Relaxed structures: Ibam V6Si5(110) on I41/a HfGeO4(103)

1 cell of V6Si5(110) on 1 of HfGeO4(103), with [001] along [010]; the film is strained by +2.5% and +1.1% in the plane and −1.0% along its normal. The learned potential PET-MAD placed the film on the substrate, for up to three pairs of terminations. DFT then relaxed up to 6 Å on each side of the interface, with the rest of the substrate held and the rest of the film rigid, and the same atoms of each slab alone.

The interface (14 Ge, 14 Hf, 56 O, 20 Si and 24 V atoms), relaxed in r2SCAN+rVV10:
128
Lattice="4.8456 0 0 -2.4228 8.9523 0 0 0 48" pbc="T T F"
O 3.365 2.409 7.14
O 1.852 8.52 7.228
O 3.114 5.044 7.588
Ge 4.374 1.181 7.79
O -0.671 7.906 8.123
Hf 2.506 6.788 8.228
Hf 2.454 3.456 8.622
O 0.879 1.92 8.685
O 1.099 5.077 8.882
O 3.398 1.144 9.449
Ge -0.003 8.589 9.537
O 1.333 7.479 9.853
O -0.878 3.62 10.087
O -1.351 6.307 10.083
Ge -0.001 5.17 10.218
O -1.285 8.915 10.7
Hf 0.036 1.751 10.937
O 1.576 3.162 10.872
O 0.824 5.718 11.692
Hf 2.397 7.162 11.682
O 3.727 0.046 11.884
Ge 2.41 3.688 12.346
O 3.247 5.239 12.441
O 3.724 2.509 12.564
O 1.122 1.386 12.848
O -0.839 7.593 13.001
Ge 2.423 0.201 13.06
O 1.122 3.87 13.543
O 1.584 7.075 13.721
Hf 0 5.661 13.767
O 3.261 0.753 14.52
Hf 0 2.168 14.474
O 3.724 3.958 14.698
O 0.839 0.236 15.24
Ge 2.423 7.628 15.181
O -1.122 6.443 15.393
O 1.122 5.32 15.677
O 1.584 2.575 15.83
Ge 2.423 4.135 15.889
O 1.122 7.805 16.372
O 4.007 2.057 16.55
Hf 2.423 0.642 16.596
O 3.261 4.687 17.349
Hf 0 6.102 17.303
O -1.122 7.892 17.527
Ge 0 2.61 18.01
O 0.839 4.17 18.069
O 1.301 1.425 18.222
O 3.545 0.302 18.506
O 1.584 6.509 18.659
Ge 2.423 8.069 18.718
O 3.545 2.786 19.201
Hf 2.423 4.577 19.425
O -0.839 5.992 19.379
Hf 2.423 1.084 20.132
O -1.584 8.621 20.178
O 1.301 2.874 20.356
Ge 0 6.544 20.839
O 0.839 8.104 20.898
O 1.301 5.359 21.05
O 3.544 4.239 21.336
O 4.014 1.486 21.464
Ge -0.006 3.047 21.538
O -1.304 6.727 22.014
O 1.576 0.952 22.248
Hf 2.423 8.493 22.257
O 0.824 3.58 23.003
Hf 2.431 5.006 22.971
O 1.324 6.782 23.19
Ge 2.386 1.51 23.714
O 3.22 3.07 23.685
O 3.766 0.407 23.878
O -1.224 8.135 24.245
O -0.834 5.437 24.263
Ge 0.082 6.944 24.445
O 1.19 1.712 24.987
Hf -0.101 3.476 25.031
O 1.497 4.718 25.252
Hf 4.836 0.028 25.743
O 1.065 7.499 25.782
O 3.851 1.851 26.117
O -1.099 4.419 26.583
Ge 1.943 4.872 27.028
O -1.098 8.13 27.217
Si 3.935 1.87 27.829
Si -0.964 6.711 28.299
V -0.588 4.263 28.41
V 0.344 8.783 28.677
V -2.16 8.858 28.763
V 1.471 2.795 29.031
V 1.529 6.18 29.128
V 4.018 1.847 30.472
Si 2.828 4.48 30.508
Si 1.605 0.688 30.598
Si 0.408 4.541 30.626
V -0.894 6.996 30.822
Si 1.499 8.123 30.762
V 1.599 2.731 31.854
V 1.582 6.133 32.305
V 0.352 0.074 32.711
V 2.791 0.088 32.738
V -0.867 4.608 32.727
Si 4.012 2.223 32.935
Si -0.854 6.964 33.397
Si 1.568 4.065 33.776
Si 1.569 1.64 34.143
Si 1.569 7.693 34.524
Si -0.854 3.487 34.991
V 3.991 1.089 35.156
V 0.357 5.623 35.203
V 2.78 5.623 35.203
V -0.855 8.467 35.572
V 1.567 3.018 36.066
Si -0.853 6.425 37.187
V 1.567 7.739 37.168
Si 0.349 1.214 37.293
Si 2.784 1.213 37.293
V -0.856 3.728 37.374
Si 1.569 5.051 37.366
V -0.859 8.406 38.549
V 1.569 2.899 38.901
V 0.312 5.846 39.332
V 2.833 5.85 39.331
V 3.988 1.326 39.437
Si -0.855 3.706 39.818
Si 1.567 7.923 39.775
Si 1.561 0.875 40.49
Si -0.843 7.464 40.863

The slab of I41/a HfGeO4(103) alone (14 Ge, 14 Hf and 56 O atoms), relaxed in r2SCAN+rVV10:
84
Lattice="4.8456 0 0 -2.4228 8.9523 0 0 0 33.6" pbc="T T F"
O 3.365 2.409 6.986
O 1.852 8.52 7.073
O 3.114 5.044 7.433
Ge 4.374 1.181 7.635
O -0.671 7.906 7.968
Hf 2.506 6.788 8.073
O 0.879 1.92 8.531
Hf 2.454 3.456 8.467
O 1.099 5.077 8.727
O 3.398 1.144 9.295
Ge -0.003 8.589 9.382
O 1.333 7.479 9.699
O -0.878 3.62 9.932
O -1.351 6.307 9.929
Ge -0.001 5.17 10.063
O -1.285 8.915 10.545
O 1.576 3.162 10.718
Hf 0.036 1.751 10.783
O 0.824 5.718 11.537
Hf 2.397 7.162 11.528
O 3.727 0.046 11.729
Ge 2.41 3.688 12.192
O 3.247 5.239 12.286
O 3.724 2.509 12.409
O 1.122 1.386 12.694
O -0.839 7.593 12.847
Ge 2.423 0.201 12.905
O 1.122 3.87 13.389
Hf 0 5.661 13.612
O 1.584 7.075 13.566
Hf 0 2.168 14.32
O 3.261 0.753 14.366
O 3.724 3.958 14.544
Ge 2.423 7.628 15.027
O 0.839 0.236 15.085
O -1.122 6.443 15.238
O 1.122 5.32 15.523
O 1.584 2.575 15.676
Ge 2.423 4.135 15.734
O 1.122 7.805 16.218
Hf 2.423 0.642 16.441
O 4.007 2.057 16.395
Hf 0 6.102 17.149
O 3.261 4.687 17.195
O -1.122 7.892 17.372
Ge 0 2.61 17.856
O 0.839 4.17 17.914
O 1.301 1.425 18.067
O 3.545 0.302 18.352
O 1.584 6.509 18.504
Ge 2.423 8.069 18.563
O 3.545 2.786 19.046
O -0.839 5.992 19.224
Hf 2.423 4.577 19.27
Hf 2.423 1.084 19.977
O -1.584 8.621 20.023
O 1.301 2.874 20.201
Ge 0 6.544 20.685
O 0.839 8.104 20.743
O 1.301 5.359 20.896
O 3.54 4.209 21.222
O 4.022 1.496 21.307
Ge 0.019 3.044 21.414
O -1.303 6.69 21.863
O 1.598 1.022 22.057
Hf 2.449 8.522 22.072
Hf 2.388 4.986 22.826
O 0.858 3.57 22.885
O 1.281 6.775 23.051
Ge 2.43 1.564 23.531
O 3.779 0.425 23.669
O 3.309 3.111 23.674
O -1.327 8.209 23.894
Ge 0.005 7.1 24.223
O -0.97 5.588 24.306
O 1.327 1.652 24.866
Hf -0.03 3.278 25.135
O 1.55 4.822 25.071
Hf 2.346 8.906 25.532
O 0.671 7.792 25.634
Ge 2.9 5.551 25.974
O 4.155 1.698 26.162
O -1.845 7.169 26.517
O -0.931 4.327 26.616

The strained slab of Ibam V6Si5(110) alone (20 Si and 24 V atoms), relaxed in r2SCAN+rVV10:
44
Lattice="4.8456 0 0 -2.4228 8.9523 0 0 0 25.92" pbc="T T F"
Si 4.014 2.041 6.493
Si -0.82 6.787 6.672
V -0.814 4.392 7.024
V -2.067 8.886 7.147
V 0.423 8.883 7.152
V 1.582 2.749 7.625
V 1.604 6.261 7.665
V 4.028 1.926 9.027
Si 1.598 0.654 9.091
Si 0.393 4.55 9.079
Si 2.81 4.542 9.072
Si 1.607 8.165 9.22
V -0.821 6.984 9.297
V 1.6 2.724 10.335
V 1.607 6.15 10.812
V 0.384 0.074 11.216
V 2.818 0.072 11.215
V -0.822 4.603 11.238
Si 4.023 2.213 11.451
Si -0.82 6.958 11.893
Si 1.603 4.059 12.273
Si 1.603 1.634 12.64
Si 1.603 7.687 13.02
Si -0.82 3.481 13.487
V 4.026 1.083 13.652
V 0.392 5.617 13.699
V 2.814 5.617 13.699
V -0.821 8.461 14.068
V 1.601 3.012 14.563
Si -0.818 6.419 15.683
V 1.601 7.733 15.665
Si 0.384 1.208 15.79
Si 2.818 1.207 15.789
V -0.822 3.723 15.871
Si 1.603 5.046 15.863
V -0.824 8.4 17.046
V 1.603 2.893 17.398
V 0.346 5.841 17.829
V 2.868 5.844 17.828
V 4.022 1.32 17.934
Si -0.821 3.7 18.314
Si 1.601 7.917 18.272
Si 1.595 0.869 18.987
Si -0.809 7.458 19.36

The interface (14 Ge, 14 Hf, 56 O, 20 Si and 24 V atoms), relaxed in r2SCAN+rVV10:
128
Lattice="4.8456 0 0 -2.4228 8.9523 0 0 0 48" pbc="T T F"
O 3.076 4.623 7.411
O -0.932 7.883 7.686
Hf 2.575 6.39 8.081
O 0.774 2.014 8.631
Hf 2.303 3.2 8.703
O 1.064 4.973 8.718
Ge -0.086 8.653 9.035
O 3.197 1.254 9.121
O 1.276 7.522 9.287
O -1.347 6.199 9.813
O -0.955 3.588 10.023
Ge 0.012 5.048 10.101
O -1.313 8.8 10.324
Hf -0.01 1.665 10.503
O 1.48 3.274 10.696
O 0.825 5.837 11.434
Hf 2.424 7.223 11.396
O 3.706 0.004 11.541
Ge 2.454 3.664 12.133
O 3.264 5.242 12.175
O 3.704 2.448 12.296
O 1.111 1.367 12.517
O -0.839 7.62 12.72
Ge 2.438 0.235 12.764
O 1.122 3.87 13.272
O 1.584 7.075 13.45
Hf 0 5.661 13.496
O 3.261 0.753 14.249
Hf 0 2.168 14.203
O 3.724 3.958 14.427
Ge 2.423 7.628 14.91
O 0.839 0.236 14.969
O -1.122 6.443 15.122
O 1.122 5.32 15.406
O 1.584 2.575 15.559
Ge 2.423 4.135 15.618
O 1.122 7.805 16.101
Hf 2.423 0.642 16.325
O 4.007 2.057 16.279
Hf 0 6.102 17.032
O 3.261 4.687 17.078
O -1.122 7.892 17.256
Ge 0 2.61 17.739
O 0.839 4.17 17.798
O 1.301 1.425 17.951
O 3.545 0.302 18.235
O 1.584 6.509 18.388
Ge 2.423 8.069 18.446
O 3.545 2.786 18.93
O -0.839 5.992 19.108
Hf 2.423 4.577 19.154
Hf 2.423 1.084 19.861
O -1.584 8.621 19.907
O 1.301 2.874 20.085
Ge 0 6.544 20.568
O 0.839 8.104 20.627
O 1.301 5.359 20.779
O 3.545 4.236 21.064
O 4.007 1.491 21.217
Ge 0 3.051 21.275
O -1.304 6.714 21.743
O 1.584 0.96 21.959
Hf 2.429 8.489 21.969
O 0.803 3.627 22.743
Hf 2.417 5.005 22.695
O 1.315 6.789 22.911
Ge 2.415 1.491 23.432
O 3.211 3.068 23.491
O 3.762 0.346 23.583
O -0.89 5.421 24.044
O -1.153 8.138 23.954
Ge 0.099 6.881 24.2
O 1.081 1.743 24.571
Hf -0.069 3.497 24.826
O 1.434 4.959 24.88
Hf 0.093 0.003 25.432
O 1.133 7.402 25.562
O 3.64 1.613 25.821
O 3.403 4.272 26.389
Ge 2.031 5.676 26.47
O -1.326 6.859 26.494
O 1.387 0.426 26.861
O 0.717 3.299 26.85
Ge 2.535 1.683 27.247
Si -0.565 3.874 27.748
Si -0.625 6.725 28.034
Si 4.258 0.214 28.92
V 1.76 6.793 29.142
Si 1.868 4.45 29.188
V 0.667 2.348 29.396
V 3.146 2.38 29.441
V -0.567 5.039 29.897
V -0.624 8.467 29.863
V 4.251 0.326 31.349
Si 1.849 1.645 31.378
Si -1.795 6.725 31.356
Si 0.631 6.722 31.352
Si -0.514 3.099 31.513
V 1.88 4.289 31.643
V -0.554 8.54 32.622
V -0.559 5.127 33.125
V 0.657 2.252 33.506
V 3.078 2.252 33.506
V 1.867 6.67 33.553
Si 4.29 0.116 33.719
Si 1.867 4.321 34.186
Si -0.556 7.22 34.566
Si 1.867 0.693 34.933
Si -0.555 3.592 35.313
Si 1.867 7.807 35.753
V 4.288 1.248 35.954
V 0.664 5.658 35.974
V 3.07 5.658 35.973
V 1.865 2.802 36.36
V -0.558 8.3 36.86
V -0.557 3.569 37.922
Si 1.868 4.786 37.961
Si 0.666 1.179 38.092
Si 3.064 1.181 38.089
Si -0.558 6.222 38.09
V 1.862 7.49 38.167
V 1.868 2.89 39.535
V -0.553 8.341 39.536
V 0.719 5.53 40.037
V 3.015 5.529 40.038
V 4.284 1.07 40.135
Si -0.555 3.442 40.5
Si 1.868 7.678 40.647

The slab of I41/a HfGeO4(103) alone (14 Ge, 14 Hf and 56 O atoms), relaxed in r2SCAN+rVV10:
84
Lattice="4.8456 0 0 -2.4228 8.9523 0 0 0 33.6" pbc="T T F"
O 3.076 4.623 6.971
O -0.932 7.883 7.245
Hf 2.575 6.39 7.64
O 0.774 2.014 8.191
Hf 2.303 3.2 8.263
O 1.064 4.973 8.277
Ge -0.086 8.653 8.595
O 3.197 1.254 8.681
O 1.276 7.522 8.847
O -1.347 6.199 9.373
O -0.955 3.588 9.583
Ge 0.012 5.048 9.66
O -1.313 8.8 9.884
Hf -0.01 1.665 10.063
O 1.48 3.274 10.256
O 0.825 5.837 10.993
Hf 2.424 7.223 10.955
O 3.706 0.004 11.1
Ge 2.454 3.664 11.693
O 3.264 5.242 11.735
O 3.704 2.448 11.855
O 1.111 1.367 12.077
Ge 2.438 0.235 12.323
O -0.839 7.62 12.279
O 1.122 3.87 12.832
O 1.584 7.075 13.01
Hf 0 5.661 13.056
O 3.261 0.753 13.809
Hf 0 2.168 13.763
O 3.724 3.958 13.987
O 0.839 0.236 14.529
Ge 2.423 7.628 14.47
O -1.122 6.443 14.681
O 1.122 5.32 14.966
O 1.584 2.575 15.119
Ge 2.423 4.135 15.177
O 1.122 7.805 15.661
O 4.007 2.057 15.838
Hf 2.423 0.642 15.885
O 3.261 4.687 16.638
Hf 0 6.102 16.592
O -1.122 7.892 16.816
Ge 0 2.61 17.299
O 0.839 4.17 17.358
O 1.301 1.425 17.51
O 3.545 0.302 17.795
O 1.584 6.509 17.948
Ge 2.423 8.069 18.006
O 3.545 2.786 18.489
Hf 2.423 4.577 18.713
O -0.839 5.992 18.667
Hf 2.423 1.084 19.421
O -1.584 8.621 19.467
O 1.301 2.874 19.645
Ge 0 6.544 20.128
O 0.839 8.104 20.186
O 1.301 5.359 20.339
O 3.545 4.236 20.624
O 4.007 1.491 20.776
Ge 0 3.051 20.835
O -1.31 6.726 21.303
O 1.589 0.947 21.549
Hf 2.411 8.496 21.569
Hf 2.423 5.036 22.245
O 0.893 3.537 22.275
O 1.27 6.819 22.46
Ge 2.508 1.53 22.925
O 3.314 3.088 23.061
O 3.796 0.379 23.198
O -0.801 5.401 23.539
O -1.388 8.081 23.51
Ge 0.002 6.968 23.7
O 1.338 1.738 24.292
O 1.601 4.919 24.267
Hf 0.049 3.529 24.388
O 0.602 7.657 25.153
Hf 2.394 8.588 25.226
O 3.826 1.605 25.56
Ge 2.508 5.077 25.8
O -0.798 4.334 25.946
Ge 2.16 1.816 26.012
O 2.747 6.748 26.15
O 1.588 3.477 26.32
O 1.241 0.512 26.631

The strained slab of Ibam V6Si5(110) alone (20 Si and 24 V atoms), relaxed in r2SCAN+rVV10:
44
Lattice="4.8456 0 0 -2.4228 8.9523 0 0 0 25.92" pbc="T T F"
Si -0.597 4.133 6.564
Si -0.6 6.472 6.888
Si 4.248 0.357 7.566
Si 1.826 4.583 7.583
V 1.827 6.93 7.978
V 0.571 2.502 8.08
V 3.08 2.501 8.08
V -0.599 8.478 8.529
V -0.597 5.059 8.883
V 4.249 0.403 10.023
Si 1.827 1.718 10.039
Si -1.819 6.816 10.123
Si 0.625 6.819 10.122
Si -0.596 3.08 10.23
V 1.83 4.394 10.221
V -0.601 8.639 11.342
V -0.596 5.125 11.861
V 0.616 2.298 12.22
V 3.038 2.298 12.22
V 1.827 6.716 12.267
Si 4.249 0.161 12.433
Si 1.827 4.367 12.899
Si -0.596 7.266 13.279
Si 1.827 0.739 13.646
Si -0.596 3.638 14.027
Si 1.827 7.853 14.466
V 4.248 1.294 14.668
V 0.623 5.704 14.688
V 3.03 5.704 14.687
V 1.824 2.848 15.074
V -0.599 8.345 15.574
V -0.597 3.614 16.635
Si 1.827 4.832 16.674
Si 0.626 1.225 16.805
Si 3.024 1.226 16.803
Si -0.598 6.268 16.803
V 1.821 7.536 16.881
V 1.827 2.936 18.249
V -0.593 8.387 18.25
V 4.244 1.115 18.848
V 0.679 5.576 18.751
V 2.975 5.575 18.751
Si -0.595 3.488 19.214
Si 1.827 7.723 19.36

The interface (14 Ge, 14 Hf, 56 O, 20 Si and 24 V atoms), relaxed in r2SCAN+rVV10:
128
Lattice="4.8456 0 0 -2.4228 8.9523 0 0 0 48" pbc="T T F"
O 3.076 4.623 7.183
O -0.932 7.883 7.457
Hf 2.575 6.39 7.852
O 0.774 2.014 8.402
Hf 2.303 3.2 8.474
O 1.064 4.973 8.489
Ge -0.086 8.653 8.806
O 3.197 1.254 8.892
O 1.276 7.522 9.058
O -1.347 6.199 9.585
O -0.955 3.588 9.795
Ge 0.012 5.048 9.872
O -1.313 8.8 10.096
Hf -0.01 1.665 10.274
O 1.48 3.274 10.468
O 0.825 5.837 11.205
Hf 2.424 7.223 11.167
O 3.706 0.004 11.312
Ge 2.454 3.664 11.905
O 3.264 5.242 11.946
O 3.704 2.448 12.067
O 1.111 1.367 12.289
Ge 2.438 0.235 12.535
O -0.839 7.62 12.491
O 1.122 3.87 13.043
O 1.584 7.075 13.221
Hf 0 5.661 13.267
O 3.261 0.753 14.021
Hf 0 2.168 13.975
O 3.724 3.958 14.198
O 0.839 0.236 14.74
Ge 2.423 7.628 14.682
O -1.122 6.443 14.893
O 1.122 5.32 15.178
O 1.584 2.575 15.33
Ge 2.423 4.135 15.389
O 1.122 7.805 15.872
Hf 2.423 0.642 16.096
O 4.007 2.057 16.05
O 3.261 4.687 16.849
Hf 0 6.102 16.803
O -1.122 7.892 17.027
Ge 0 2.61 17.511
O 0.839 4.17 17.569
O 1.301 1.425 17.722
O 3.545 0.302 18.006
O 1.584 6.509 18.159
Ge 2.423 8.069 18.218
O 3.545 2.786 18.701
Hf 2.423 4.577 18.925
O -0.839 5.992 18.879
Hf 2.423 1.084 19.632
O -1.584 8.621 19.678
O 1.301 2.874 19.856
Ge 0 6.544 20.34
O 0.839 8.104 20.398
O 1.301 5.359 20.551
O 3.545 4.236 20.835
O 4.007 1.491 20.988
Ge 0 3.051 21.047
O -1.303 6.706 21.518
O 1.579 0.967 21.701
Hf 2.422 8.497 21.735
O 0.834 3.607 22.52
Hf 2.435 5.011 22.484
O 1.291 6.77 22.698
Ge 2.401 1.539 23.161
O 3.7 0.347 23.319
O 3.251 3.086 23.273
O -1.328 8.102 23.646
O -0.834 5.406 23.85
Ge 0.017 6.954 23.917
O 1.074 1.672 24.311
Hf -0.013 3.483 24.649
O 1.58 4.865 24.666
Hf 2.388 8.889 25.156
O 0.774 7.639 25.314
O 3.678 1.72 25.533
O -1.831 7.069 26.243
Ge 2.232 5.299 26.273
O -0.927 4.539 26.392
O 1.171 3.008 26.467
O 1.247 0.482 26.783
Ge 2.573 1.78 26.925
Si 2.646 7.265 27.898
Si 0.666 3.043 28.133
V -0.753 4.986 28.362
V 0.5 0.622 28.578
V 1.732 5.18 28.741
V 3.118 2.451 29.205
V 0.612 8.057 29.212
V 2.932 7.03 30.413
Si 1.775 0.837 30.63
Si 0.39 5.861 30.55
Si 4.195 0.812 30.689
Si 3.043 4.396 30.694
V 0.571 3.203 30.831
V 0.554 7.908 31.831
V 2.978 2.439 32.348
V -0.681 5.288 32.704
V 1.744 5.287 32.671
V 0.56 0.876 32.788
Si -1.886 7.431 32.902
Si 0.547 3.218 33.388
Si 2.97 0.319 33.767
Si 0.547 6.846 34.134
Si 2.97 3.947 34.515
Si -1.875 8.693 34.982
V 2.97 6.295 35.147
V 1.759 1.877 35.194
V 4.181 1.877 35.194
V 0.546 4.721 35.562
V 0.545 8.225 36.057
Si 0.549 2.679 37.178
V 2.968 3.993 37.159
Si -0.672 6.42 37.284
Si 1.763 6.42 37.284
Si 2.97 1.306 37.357
V -1.877 8.935 37.365
V 0.543 4.66 38.54
V 0.548 8.105 38.892
V 1.713 2.1 39.323
V 4.235 2.104 39.322
V 2.967 6.532 39.428
Si 2.969 4.177 39.766
Si -1.876 8.912 39.809
Si 0.54 6.081 40.481
Si 0.558 3.718 40.854
